Relaxed structures from a DFT study of interstitial H near the interface of amorphous HfO2 on amorphous Al2O3

They can include metastable forms and reference structures, such as a clean host or a free molecule. Learned potentials proposed many of the starting structures, and made any amorphous part.

A periodic cell (Al52HHf40O158, charge -1), relaxed in HSE06:
251
Lattice="11 0 0 0 11 0 0 0 23.3476" pbc="T T T"
O 0.746 4.629 0.117
Al 7.685 5.609 0.078
H 6.067 9.172 0.143
Hf 10.861 6.67 0.213
O 2.422 0.493 0.403
Hf 4.747 2.283 0.43
O 3.838 5.576 0.543
Hf 1.35 9.78 0.535
O 9.741 2.993 0.575
Hf 8.185 1.79 0.802
O 6.872 7.054 0.769
Hf 4.65 10.05 1.054
O 9.608 8.034 1.184
Hf 7.711 8.912 1.151
O 1.23 7.854 1.385
O 4.309 7.864 1.454
O 8.339 10.901 1.459
O 1.139 2.15 1.722
O 7.434 4.86 1.677
O 5.045 3.733 1.947
Hf 5.377 5.854 1.931
O 4.446 1.09 1.995
O 10.103 5.618 2.031
Hf 0.064 3.876 2.195
O 2.979 9.927 2.29
O 0.468 10.208 2.307
O 6.101 9.804 2.4
O 7.101 1.792 2.622
Hf 2.395 0.879 2.756
Hf 10.618 8.451 2.971
O 1.611 4.568 3.108
Hf 2.853 8.007 3.106
O 8.4 9.091 3.227
Hf 8.449 5.284 3.363
O 3.885 6.304 3.392
Hf 7.404 10.951 3.528
O 9.582 3.511 3.567
O 6.624 6.489 3.558
Hf 5.399 2.678 3.668
O 1.142 7.386 3.915
O 3.592 1.855 4.14
O 9.452 7.005 4.132
O 7.112 3.962 4.379
O 9.087 0.654 4.452
O 1.375 0.917 4.468
O 4.586 4.255 4.625
Hf 2.683 5.128 4.663
Hf 7.6 7.942 4.799
O 3.486 8.827 4.751
O 10.728 9.219 4.903
O 6.549 1.526 5.104
Hf 8.484 2.552 5.071
O 6.793 9.858 5.288
Hf 10.845 0.114 5.429
O 1.974 3.48 5.584
Hf 5.78 5.585 5.64
O 7.817 6.017 5.721
Hf 10.656 7.201 5.938
O 5.85 7.615 5.875
O 10.106 5.023 6.018
O 4.277 0.282 6.109
Hf 2.702 1.62 6.12
O 1.393 5.994 6.082
Hf 4.75 9.296 6.136
O 10.36 2.114 6.199
O 8.78 8.413 6.327
O 3.867 5.952 6.444
O 1.474 0.016 6.81
O 8.143 3.168 6.933
O 4.427 2.83 7.01
Hf 0.658 4.107 6.99
Hf 5.723 1.254 7.213
O 1.011 8.23 7.239
O 9.933 10.626 7.333
Hf 8.522 5.112 7.442
Hf 7.932 9.831 7.397
O 7.78 0.824 7.486
O 6.33 5.026 7.513
Hf 2.57 6.928 7.692
O 1.654 2.41 7.835
O 9.834 6.769 7.834
O 3.735 8.689 7.835
O 5.892 10.163 7.82
Hf 9.475 1.782 8.068
Hf 0.665 9.936 8.316
O 10.117 3.805 8.406
O 1.568 5.279 8.403
Hf 4.959 4.042 8.635
O 3.904 0.819 8.707
O 6.057 2.349 8.952
O 8.351 9.165 9.221
O 0.006 0.79 9.348
O 4.155 5.891 9.301
Hf 4.303 9.945 9.439
O 8.396 5.482 9.492
Hf 2.225 1.66 9.624
O 3.249 3.493 9.686
O 2.134 10.335 9.716
Hf 9.461 7.317 9.766
O 2.251 7.282 9.913
O 0.013 8.68 9.865
O 8.921 2.181 9.973
O 5.781 8.455 10.02
Hf 2.229 5.191 10.284
O 0.826 3.76 10.548
Hf 9.6 4.064 10.493
O 5.829 10.93 10.505
O 5.629 3.984 10.78
Hf 5.554 1.884 10.877
Hf 4.531 7.142 10.867
O 10.531 6.033 10.969
Hf 7.288 9.577 10.98
O 3.62 8.948 11.229
Hf 10.194 0.858 11.277
O 3.681 1.487 11.28
Hf 1.513 8.885 11.322
O 8.404 7.854 11.426
O 1.264 1.436 11.595
O 8.256 0.264 11.712
O 8.247 4.426 12.01
Al 6.525 4.76 12.027
O 3.219 5.938 12.003
O 6.153 6.497 11.991
O 10.163 2.717 12.099
O 10.974 10.101 12.075
Al 0.864 3.171 12.224
O 6.439 2.045 12.683
Al 10.739 6.262 12.725
Al 2.707 1.197 12.753
O 1.106 7.436 12.793
Al 7.51 7.328 12.917
O 6.884 9.081 12.937
O 0.64 4.774 13.084
O 2.104 10.445 13.214
Al 8.093 1.298 13.287
O 2.214 2.898 13.367
O 9.066 6.319 13.522
O 9.809 0.722 13.639
Al 2.722 6.593 13.613
O 4.201 0.643 13.689
O 6.575 4.595 13.811
Al 0.312 10.647 13.849
Al 8.361 4.522 13.93
O 3.501 8.181 13.986
Al 5.61 1.516 14.195
O 8.601 2.783 14.253
Al 3.545 10 14.268
O 7.008 0.435 14.486
O 4.359 5.868 14.466
Al 6.818 9.666 14.615
Al 1.495 4.067 14.672
O 6.74 7.311 14.692
O 0.832 1.174 14.878
Al 10.185 2.091 14.882
Al 4.873 7.536 14.996
Al 5.381 4.612 15.087
O 1.929 5.819 15.058
O 5.157 9.481 15.238
O 10.785 9.615 15.188
O 5.215 2.818 15.336
O 10.796 3.789 15.307
O 8.198 9.156 15.602
O 8.39 5.177 15.76
O 2.999 10.745 15.794
Al 8.174 7.282 15.856
Al 2.151 1.309 16.042
O 2.362 3.163 15.982
O 9.943 7.062 16.173
O 9.592 1.19 16.288
Al 9.285 10.395 16.334
Al 10.194 5.152 16.402
Al 0.015 8.441 16.485
O 4.302 7.368 16.661
O 5.828 4.86 16.843
Al 2.208 6.24 16.794
Al 4.301 10.304 17.009
Al 5.463 2.416 17.111
O 1.586 7.914 17.15
O 5.223 0.751 17.195
O 7.214 2.811 17.342
Al 7.611 4.607 17.298
O 0.662 5.495 17.32
O 7.323 7.137 17.448
Al 8.479 1.623 17.555
O 10.336 9.705 17.613
O 7.984 10.947 17.594
O 2.41 1.534 17.753
Al 2.503 3.371 17.774
Al 5.596 7.632 17.794
O 9.53 4.298 17.88
O 3.145 5.173 17.854
O 5.526 9.358 18.012
O 2.931 10.087 18.245
O 4.36 3.166 18.354
Al 4.853 4.968 18.401
Al 2.062 8.673 18.683
Al 6.901 10.203 18.727
O 1.112 3.558 18.915
Al 0.095 5.061 18.999
O 7.581 5.067 19.038
O 9.135 2 19.122
O 5.28 6.565 19.13
Al 7.993 6.902 19.204
Al 10.651 10.373 19.246
Al 2.619 0.555 19.279
O 9.737 6.685 19.294
O 7.721 8.8 19.458
O 0.794 0.652 19.597
Al 8.799 3.787 19.559
O 0.595 8.943 19.65
O 6.701 0.477 20.036
O 1.108 6.236 19.955
O 3.001 7.987 19.978
Al 0.908 2.362 20.205
O 5.303 4.424 20.228
O 2.676 2.09 20.278
Al 10.892 7.467 20.322
O 9.372 10.701 20.38
Al 8.281 1.237 20.538
Al 3.898 3.29 20.464
O 10.253 4.153 20.541
O 3.695 10.76 20.575
O 7.82 2.993 20.833
Al 2.637 6.416 20.824
Al 5.719 6.068 20.927
O 7.255 6.941 20.922
Al 3.941 9.004 21.11
Al 5.285 0.321 21.207
O 2.957 4.668 21.177
Al 7.209 8.672 21.155
O 5.646 9.433 21.172
O 5.015 2.275 21.445
Al 6.378 3.468 21.606
O 4.391 7.035 21.67
O 0.503 2.45 21.965
O 10.626 7.778 21.981
Al 9.438 10.444 22.134
O 8.527 0.961 22.31
Al 10.344 3.885 22.402
O 6.374 5.061 22.355
O 2.011 6.593 22.537
O 8.215 9.23 22.473
O 9.313 5.396 22.786
O 3.231 9.048 22.827
O 0.002 10.546 22.782
O 5.246 0.381 23.003
Al 2.524 4.787 22.959
O 2.952 3.058 23.249
Al 1.541 1.955 23.325
O 6.659 2.711 23.279
Al 3.559 7.262 23.279

A periodic cell (Al104HHf80O316, charge +1), relaxed in HSE06:
501
Lattice="11 11 0 -11 11 0 0 0 23.3476" pbc="T T T"
Al 3.317 7.153 0.008
Al 3.301 18.148 0.077
O 0.767 4.507 0.159
Hf 0.06 6.547 0.241
O 0.764 15.521 0.152
Hf 1.191 9.504 0.344
Hf 0.04 17.549 0.261
Hf 4.698 13.288 0.44
Hf 1.175 20.503 0.351
O -1.323 3.056 0.529
O 3.772 5.443 0.515
O -3.799 7.3 0.54
O -8.595 11.173 0.456
O 2.412 11.171 0.522
Hf -6.3 13.268 0.454
O -1.325 14.073 0.503
O 3.76 16.442 0.542
O 7.125 7.232 0.622
Hf 8.166 12.826 0.806
Hf -2.841 12.854 0.791
Hf -6.466 9.982 1.034
Hf 4.517 9.988 0.958
O 1.751 7.604 1.147
O -0.912 8.246 1.143
Hf 8.049 8.925 1.074
Hf -2.894 8.962 1.079
O 1.745 18.61 1.177
O -0.958 19.216 1.153
O 4.427 7.812 1.321
O -6.567 7.802 1.377
O -2.405 11.003 1.453
O 8.588 10.967 1.462
O -3.553 5.011 1.591
O -3.543 15.944 1.576
O 1.008 1.949 1.696
O 1.005 12.945 1.679
O -4.664 9.807 1.817
O 6.314 9.816 1.789
Hf -5.672 5.781 1.901
Hf 5.346 5.804 1.857
O -0.827 5.638 1.998
O -6.615 12.083 1.985
O 4.396 12.135 2
O -5.954 14.718 1.953
O 5.051 14.736 1.972
O -0.83 16.619 2.002
Hf 0.072 3.784 2.166
Hf 0.078 14.768 2.16
O 0.88 9.87 2.345
O 0.825 20.905 2.323
O -7.633 9.912 2.641
O 3.424 9.921 2.62
O -3.973 12.746 2.582
O 7.049 12.744 2.606
Hf -8.66 11.729 2.765
Hf 2.35 11.714 2.754
O 1.626 4.42 3.078
Hf 2.899 7.986 3.055
O 1.621 15.425 3.081
Hf 2.874 18.971 3.101
Hf -0.337 8.354 3.155
O -2.539 9.042 3.161
O 8.434 9.027 3.158
Hf -0.378 19.393 3.156
Hf -2.576 5.266 3.335
O 3.895 6.261 3.308
Hf -2.573 16.256 3.314
O 3.876 17.248 3.346
Hf -3.6 10.899 3.377
Hf 7.392 10.881 3.368
O -1.459 3.494 3.537
O -4.413 6.463 3.501
O -1.458 14.479 3.531
O -4.397 17.449 3.483
O 1.176 7.202 3.69
Hf -5.691 13.634 3.684
Hf 5.293 13.606 3.677
O 1.13 18.242 3.711
O -7.505 12.823 4.125
O 3.483 12.813 4.14
O -1.581 6.962 4.175
O -1.589 17.959 4.174
O -3.909 3.958 4.329
O -3.905 14.951 4.333
O 1.266 11.844 4.447
O -2.02 11.573 4.473
O 8.969 11.566 4.475
O -9.726 11.857 4.454
Hf 2.615 5.154 4.625
O -6.476 15.231 4.612
O 4.528 15.21 4.626
Hf 2.623 16.108 4.646
Hf -3.533 7.931 4.732
Hf 7.462 7.916 4.736
O -4.633 9.745 4.717
O 6.361 9.737 4.715
O 3.239 8.525 4.928
O -7.767 8.518 4.962
O -0.232 9.157 4.984
O -0.256 20.178 4.99
O -4.522 12.545 5.141
Hf -2.595 13.512 5.068
Hf 8.388 13.508 5.054
O 6.46 12.55 5.152
Hf -0.228 11.107 5.491
Hf 10.768 11.121 5.496
O 1.915 3.51 5.583
Hf -5.276 5.55 5.65
O 1.897 14.485 5.591
O -3.247 6.035 5.74
Hf -5.28 16.545 5.66
O -3.253 17.033 5.753
O -5.226 7.582 5.872
O 5.763 7.572 5.862
O 1.327 6.055 6.047
Hf -6.347 9.276 6.03
Hf 4.646 9.271 6.017
O 1.337 17.04 6.046
O -0.938 5.093 6.143
Hf -0.478 7.182 6.094
O -6.812 11.259 6.08
O 4.183 11.251 6.086
Hf -8.361 12.625 6.102
Hf 2.631 12.608 6.109
O -0.935 16.083 6.14
Hf -0.464 18.172 6.076
O -0.718 2.083 6.185
O -2.424 8.606 6.221
O 8.567 8.598 6.224
O -0.717 13.073 6.194
O 3.811 5.864 6.465
O 3.819 16.856 6.47
O -9.586 11.022 6.831
O 1.41 11.013 6.832
O -2.893 3.171 6.909
O -2.89 14.173 6.921
Hf 0.639 4.123 7.022
O -6.646 13.805 6.997
O 4.345 13.8 7.007
Hf 0.639 15.121 7.037
Hf -5.345 12.229 7.2
Hf 5.65 12.227 7.199
O 0.907 8.204 7.322
O 0.921 19.202 7.307
O -1.099 10.62 7.413
O 9.901 10.623 7.407
O -4.718 5.001 7.521
Hf -2.57 5.108 7.488
O -3.269 11.816 7.519
O 7.728 11.816 7.514
O -4.721 16.001 7.533
Hf -2.567 16.112 7.491
Hf -3.07 9.829 7.59
Hf 7.927 9.828 7.584
Hf 2.543 6.953 7.659
O -5.111 10.108 7.68
O 5.887 10.105 7.677
Hf 2.554 17.954 7.655
O 1.608 2.419 7.835
O -7.29 8.688 7.84
O 3.701 8.686 7.829
O 1.6 13.414 7.845
O -1.424 6.931 7.861
O -1.402 17.925 7.854
Hf -1.578 1.799 8.088
Hf -1.573 12.796 8.098
O -0.935 3.805 8.421
O 1.517 5.317 8.398
Hf 0.638 9.937 8.371
O -0.927 14.804 8.43
O 1.515 16.331 8.405
Hf 0.644 20.932 8.361
Hf -6.121 15.024 8.628
Hf 4.884 15.025 8.626
O -7.122 11.777 8.663
O 3.873 11.777 8.668
O -5.002 13.352 8.932
O 6 13.351 8.932
O 4.123 5.884 9.309
O 4.135 16.889 9.316
O -0.008 0.805 9.367
O -2.615 9.236 9.381
O 8.389 9.233 9.374
Hf -6.712 9.919 9.426
Hf 4.283 9.914 9.415
O -0.01 11.806 9.379
O -2.624 5.477 9.538
O -2.613 16.484 9.538
Hf -8.779 12.64 9.608
Hf 2.223 12.648 9.618
O 3.188 3.496 9.697
O -8.873 10.333 9.738
O 2.123 10.336 9.742
O 3.188 14.508 9.681
Hf -1.586 7.33 9.87
O 2.22 7.298 9.906
O -0.015 8.681 9.921
Hf -1.573 18.332 9.866
O 2.237 18.304 9.921
O -0.002 19.678 9.913
O -2.126 2.179 9.998
O -5.207 8.456 10.026
O 5.789 8.453 10.011
O -2.12 13.184 10.008
Hf 2.195 5.228 10.289
Hf 2.209 16.233 10.292
O -5.14 10.943 10.421
O 5.846 10.936 10.423
Hf -1.421 4.058 10.525
Hf -1.41 15.065 10.533
O 0.772 3.81 10.557
O 0.787 14.824 10.58
O -5.381 14.98 10.792
O 5.618 14.976 10.795
Hf -6.454 7.133 10.876
Hf 4.544 7.13 10.864
Hf -5.408 12.89 10.879
Hf 5.599 12.886 10.879
O -0.5 6.053 11.016
O -0.493 17.059 11.029
Hf -3.751 9.607 11.08
Hf 7.244 9.599 11.068
O -7.364 8.948 11.231
O 3.627 8.94 11.218
O -7.283 12.461 11.249
O 3.714 12.501 11.248
Hf -0.811 0.845 11.291
Hf 1.514 8.885 11.338
Hf -0.806 11.86 11.308
Hf 1.525 19.883 11.343
O -2.634 7.869 11.504
O -2.63 18.867 11.496
O 1.28 1.451 11.571
O 1.286 12.468 11.585
O -2.752 11.276 11.775
O 8.243 11.27 11.76
O 3.204 5.966 12.001
O -4.86 6.483 12.035
O 6.141 6.49 12.017
O 3.211 16.96 12.019
O -0.837 2.695 12.117
O -2.759 4.43 12.054
Al -4.49 4.739 12.063
O -0.006 10.127 12.105
O -0.828 13.718 12.124
O -2.754 15.437 12.051
Al -4.482 15.749 12.053
O -0.014 21.114 12.097
Al 0.863 3.178 12.212
Al 0.874 14.194 12.239
Al -8.274 12.214 12.722
Al 2.739 12.225 12.731
O -4.543 13.07 12.701
O 6.473 13.074 12.699
Al -0.269 6.278 12.767
O 1.103 7.453 12.815
Al -0.258 17.279 12.78
O 1.115 18.452 12.832
Al -3.523 7.321 12.98
O -4.177 9.085 13.007
O 6.827 9.085 12.995
Al -3.521 18.322 12.973
O 0.625 4.779 13.089
O 0.642 15.787 13.127
O -8.87 10.45 13.21
O 2.127 10.486 13.232
O 2.244 2.931 13.321
Al -2.887 12.33 13.331
Al 8.116 12.316 13.325
O 2.235 13.917 13.375
O -1.943 6.332 13.57
Al 2.732 6.637 13.608
O 4.254 11.654 13.638
O -1.938 17.338 13.574
Al 2.731 17.617 13.635
O -6.794 11.677 13.704
O -1.174 11.743 13.676
O 9.81 11.712 13.679
O -4.423 15.606 13.847
O -4.433 4.574 13.859
Al 0.34 10.681 13.872
Al 0.333 21.657 13.855
Al -2.64 4.53 13.966
O -7.461 8.198 14.016
O 3.528 8.22 13.99
Al -2.636 15.545 13.971
Al 5.631 12.544 14.191
Al -5.38 12.551 14.203
O -2.372 2.797 14.291
Al -7.442 10.019 14.281
Al 3.579 10.041 14.261
O -2.376 13.812 14.293
O 4.363 5.887 14.467
O -3.988 11.47 14.524
O 7.015 11.462 14.525
O 4.363 16.863 14.509
Al 1.513 4.12 14.63
O -4.256 7.302 14.748
O 6.742 7.309 14.739
Al -4.176 9.706 14.669
Al 6.83 9.694 14.662
Al 1.51 15.105 14.69
O 0.875 1.215 14.809
Al -0.78 2.109 14.887
O 0.856 12.209 14.901
Al -0.785 13.125 14.908
O 1.932 5.87 15.041
Al -6.111 7.526 15.032
Al 4.881 7.548 15.006
Al -5.627 15.631 15.111
Al 5.376 15.598 15.136
O 1.941 16.861 15.091
O -0.19 9.642 15.206
O -0.163 20.638 15.22
O -0.162 3.801 15.328
O -5.831 9.515 15.312
O 5.17 9.505 15.291
O -5.77 13.83 15.371
O 5.221 13.779 15.41
O -0.175 14.816 15.36
O -2.781 9.175 15.619
O 8.231 9.164 15.603
O -2.575 5.186 15.793
O -7.969 10.783 15.811
O 3.094 10.849 15.779
O -2.584 16.207 15.802
O 2.442 3.244 15.903
Al -2.795 7.295 15.879
Al -8.781 12.386 15.918
Al -2.79 18.289 15.872
Al 2.19 12.367 16.036
O 2.399 14.216 15.994
O -1.028 7.074 16.206
O -1.014 18.079 16.206
Al -1.677 10.421 16.331
Al 9.331 10.402 16.33
O -1.369 12.217 16.31
O 9.67 12.199 16.309
Al -0.753 5.171 16.415
Al -0.756 16.194 16.443
Al 0.041 8.457 16.493
Al 0.063 19.451 16.513
O 4.283 7.342 16.665
O -6.68 7.374 16.704
Al 2.284 6.293 16.768
Al 2.273 17.276 16.828
O -5.175 15.874 16.879
O 5.855 15.889 16.876
Al -6.631 10.327 16.994
Al 4.336 10.309 17.003
O 1.61 7.936 17.142
Al -5.498 13.45 17.138
Al 5.513 13.377 17.175
O 1.642 18.957 17.194
Al -3.366 4.638 17.314
O 0.737 5.505 17.315
O -5.747 11.785 17.272
O 7.254 13.836 17.346
Al -3.385 15.701 17.338
O 5.336 11.699 17.415
O -3.755 13.876 17.374
O 0.727 16.526 17.364
O -3.631 7.17 17.485
Al 8.523 12.642 17.538
O -3.652 18.144 17.469
O -0.658 9.706 17.622
O -2.99 10.988 17.592
O 8.017 10.97 17.582
O -8.633 12.628 17.624
Al -2.497 12.668 17.55
O -0.663 20.68 17.632
Al 2.491 3.464 17.697
O 2.498 12.563 17.743
O 3.185 5.199 17.848
Al -5.365 7.64 17.82
Al 5.6 7.604 17.794
Al 2.545 14.401 17.783
O -1.389 4.362 17.928
O 3.197 16.19 17.905
O 5.5 9.316 18.003
O -1.402 15.418 17.955
O -5.447 9.369 18.051
O 2.945 10.077 18.194
O -7.989 10.143 18.308
Al 4.868 4.976 18.442
O -6.652 14.166 18.395
O 4.415 14.175 18.404
Al 4.909 15.99 18.443
Al 6.815 10.296 18.646
Al 2.109 8.661 18.681
Al -4.051 10.215 18.709
Al 2.134 19.702 18.729
O 1.195 3.591 18.932
Al 0.15 5.084 18.998
Al -8.525 11.647 19.046
O 1.179 14.555 18.956
Al 0.164 16.05 19.034
O -1.887 2.032 19.12
O -3.364 5.104 19.05
O -1.851 13.072 19.11
O -3.382 16.151 19.08
O -5.669 6.592 19.175
O 5.293 6.568 19.157
Al -2.949 6.935 19.242
Al -0.298 10.386 19.22
Al 2.694 11.517 19.24
Al -0.366 21.382 19.226
Al -2.995 18.009 19.26
O -1.223 6.779 19.489
O -3.242 8.842 19.489
O 7.608 8.896 19.467
O 0.87 11.636 19.549
O -10.269 11.723 19.477
O -1.28 17.955 19.526
Al -2.162 3.813 19.569
Al -2.18 14.861 19.576
O 0.658 8.977 19.659
O 0.693 20.05 19.704
O 1.146 6.248 19.949
O 3.049 7.931 19.947
O -7.929 7.94 19.983
O 1.113 17.282 19.967
O -4.26 11.423 20.068
O 6.687 11.438 20.083
Al 0.908 2.402 20.202
Al 1.015 13.309 20.197
O -8.307 12.942 20.251
O 2.766 13.003 20.277
Al -7.054 14.176 20.348
O -5.669 15.416 20.251
O 5.364 15.442 20.257
Al 0.025 7.534 20.446
O -1.534 10.812 20.377
O 9.419 10.77 20.405
Al 3.989 14.223 20.385
O -0.678 4.122 20.533
O 3.777 10.654 20.529
Al -2.705 12.304 20.505
Al 8.248 12.273 20.524
O -0.735 15.241 20.548
Al 0.011 18.593 20.468
Al 2.71 6.303 20.776
O -7.291 10.651 20.787
O -3.178 14.043 20.824
Al 2.682 17.307 20.787
O 7.85 14.043 20.856
Al -5.24 6.08 20.966
Al 5.733 6.087 20.953
O -3.7 6.97 20.959
O -3.756 18.017 20.971
O 2.973 4.503 21.11
Al 3.973 8.901 21.135
O 2.996 15.545 21.123
Al -3.681 8.697 21.189
Al -6.949 8.753 21.233
Al 7.231 8.753 21.176
Al -5.591 11.298 21.288
Al 5.276 11.318 21.25
O -5.289 9.38 21.392
H -7.869 11.048 21.449
O -5.941 13.197 21.37
O 5.075 13.26 21.422
O 5.649 9.391 21.544
Al -4.635 14.484 21.603
Al 6.402 14.49 21.646
O -6.633 6.96 21.735
O 4.324 6.953 21.697
O 0.492 2.406 21.941
O 0.495 13.424 21.907
Al -1.45 10.665 22.123
O 0.059 8.052 22.15
Al 9.514 10.629 22.15
O 0.092 19.094 22.184
O -2.523 12.04 22.288
O 8.455 12.016 22.306
Al -0.622 3.858 22.377
O -4.574 5.104 22.388
O 1.951 6.335 22.42
O -2.595 9.345 22.418
O 8.364 9.306 22.429
Al -0.613 14.879 22.354
O -4.579 16.093 22.361
O 1.961 17.358 22.437
O -1.544 5.506 22.707
O -1.553 16.542 22.725
O -7.823 8.95 22.826
O 3.123 8.966 22.775
Al 2.519 4.561 22.891
O 0.082 10.954 22.879
Al 2.514 15.57 22.9
O 0.05 21.939 22.891
O -5.785 11.352 23.042
O 5.166 11.406 23.027
O -8.153 13.798 23.227
O 2.836 13.811 23.228
Al 1.342 1.579 23.311
Al -3.208 5.732 23.331
Al 1.359 12.569 23.286
O -4.4 13.717 23.259
O 6.624 13.739 23.307
Al -3.225 16.71 23.327
